Relaxed surfaces of InS (P-6m2)

Miller indices refer to the conventional cell with roughly a = 3.9 Å, c = 16.1 Å. A slab's termination, or an adsorbate's site, needn't be the most stable one. Unless it was free, the lattice is the bulk crystal's, which may come from another functional.

A (0001) slab (4 In and 4 S atoms), relaxed in r2SCAN+rVV10 with the first 4 atoms held:
8
Lattice="3.8955 0 0 -1.9477 3.3736 0 0 0 27.6141" pbc="T T F"
In 0 0 11.161
S 1.948 1.125 12.347
S 0 0 15.268
In 0 2.249 16.454
S 1.948 1.125 7.212
In 0 0 8.369
In 0 2.249 19.246
S 0 0 20.402

A (0001) slab (8 In and 8 S atoms), relaxed in r2SCAN+rVV10 with the first 8 atoms held:
16
Lattice="3.8955 0 0 -1.9477 3.3736 0 0 0 43.8099" pbc="T T F"
S 0 0 15.268
In 0 2.249 16.454
In 0 2.249 19.259
S 0 0 20.444
S 1.948 1.125 23.366
In 0 0 24.552
In 0 0 27.357
S 1.948 1.125 28.543
S 1.948 1.125 7.183
In 0 0 8.341
In 0 0 11.132
S 1.948 1.125 12.287
S 0 0 31.526
In 0 2.249 32.681
In 0 2.249 35.472
S 0 0 36.63
